Relaxed structures: Fm-3m Ag(110) on Fm-3m K2SiF6(110)

4 cells of Ag(110) on 1 of K2SiF6(110), with [1-10] along [1-10]; the film is strained by −3.2% and −3.2% in the plane and +3.9% along its normal. The learned potential PET-MAD placed the film on the substrate, for up to three pairs of terminations. DFT then relaxed up to 6 Å on each side of the interface, with the rest of the substrate held and the rest of the film rigid, and the same atoms of each slab alone.

The interface (Ag32F42K14Si7), relaxed in r2SCAN+rVV10:
95
Lattice="5.5895 0 0 0 7.9047 0 0 0 44.8" pbc="T T F"
F 1.22 0.007 6.506
F 4.361 0.007 6.506
Si 5.587 0.004 7.644
F 5.584 1.702 7.697
K 2.792 1.873 7.716
K 2.793 6.04 7.71
F 5.588 6.211 7.694
F 1.187 0.002 8.887
F 4.397 0.002 8.887
F 1.602 3.955 9.24
F 3.981 3.953 9.239
K 5.587 1.949 10.489
F 2.792 2.262 10.451
Si 2.793 3.955 10.453
F 2.791 5.647 10.455
K 5.587 5.956 10.489
F 1.592 3.955 11.644
F 3.993 3.953 11.643
F 1.201 0 12.125
F 4.388 0 12.125
Si 0 0 13.326
F 0 1.699 13.326
K 2.795 1.976 13.326
K 2.795 5.929 13.326
F 0 6.206 13.326
F 1.201 0 14.528
F 4.388 0 14.528
F 1.593 3.952 14.92
F 3.996 3.952 14.92
K 0 1.976 16.121
F 2.795 2.253 16.121
Si 2.795 3.952 16.121
F 2.795 5.651 16.121
K 0 5.929 16.121
F 1.593 3.952 17.323
F 3.996 3.952 17.323
F 1.201 0 17.715
F 4.388 0 17.715
Si 0 0 18.916
F 0 1.699 18.916
K 2.795 1.976 18.916
K 2.795 5.929 18.916
F 0 6.206 18.916
F 1.201 0 20.117
F 4.388 0 20.117
F 1.598 3.963 20.568
F 3.997 3.963 20.567
K 0.003 1.983 21.723
K 0.003 5.951 21.73
F 2.798 2.275 21.769
Si 2.798 3.966 21.765
F 2.798 5.658 21.759
F 1.604 3.97 22.973
F 3.993 3.971 22.972
F 1.206 0.034 23.285
F 4.394 0.033 23.286
Si 0.005 0.028 24.495
F 0.005 1.718 24.489
K 2.8 6.003 24.545
F 0.005 6.243 24.469
K 2.8 1.993 24.567
F 1.234 0.022 25.662
F 4.367 0.022 25.662
Ag 1.405 4.813 27.873
Ag 4.197 4.813 27.872
Ag 1.403 0.903 27.995
Ag 4.2 0.903 27.995
Ag 2.801 2.89 29.347
Ag 2.801 6.77 29.349
Ag 0.007 2.894 29.36
Ag 0.007 6.766 29.357
Ag 1.404 0.875 30.861
Ag 4.199 0.875 30.861
Ag 1.405 4.835 30.91
Ag 4.198 4.835 30.91
Ag 0.007 2.846 32.366
Ag 2.801 2.846 32.362
Ag 0.007 6.821 32.373
Ag 2.801 6.821 32.372
Ag 1.404 0.88 33.878
Ag 4.199 0.88 33.878
Ag 1.404 4.833 33.878
Ag 4.199 4.833 33.878
Ag 0.01 2.856 35.365
Ag 2.805 2.856 35.365
Ag 0.01 6.809 35.365
Ag 2.805 6.809 35.365
Ag 1.405 0.881 36.897
Ag 4.199 0.881 36.897
Ag 1.405 4.833 36.897
Ag 4.199 4.833 36.897
Ag 0.005 2.857 38.317
Ag 2.8 2.857 38.317
Ag 0.005 6.809 38.317
Ag 2.8 6.809 38.317

The strained slab of Fm-3m Ag(110) alone (Ag32), relaxed in r2SCAN+rVV10:
32
Lattice="5.5895 0 0 0 7.9047 0 0 0 24" pbc="T T F"
Ag 1.403 0.915 6.809
Ag 4.198 0.915 6.809
Ag 1.403 4.867 6.809
Ag 4.198 4.867 6.809
Ag 0.007 2.89 8.229
Ag 2.801 2.89 8.229
Ag 0.007 6.842 8.229
Ag 2.801 6.842 8.229
Ag 1.405 0.913 9.761
Ag 4.199 0.913 9.761
Ag 1.405 4.865 9.761
Ag 4.199 4.865 9.761
Ag 0.006 2.888 11.248
Ag 2.801 2.888 11.248
Ag 0.006 6.84 11.248
Ag 2.801 6.84 11.248
Ag 1.402 0.911 12.751
Ag 4.197 0.911 12.751
Ag 1.402 4.863 12.751
Ag 4.197 4.863 12.751
Ag 0.008 2.887 14.239
Ag 2.803 2.887 14.239
Ag 0.008 6.839 14.239
Ag 2.803 6.839 14.239
Ag 1.402 0.912 15.771
Ag 4.197 0.912 15.771
Ag 1.402 4.864 15.771
Ag 4.197 4.864 15.771
Ag 0.003 2.888 17.191
Ag 2.798 2.888 17.191
Ag 0.003 6.84 17.191
Ag 2.798 6.84 17.191
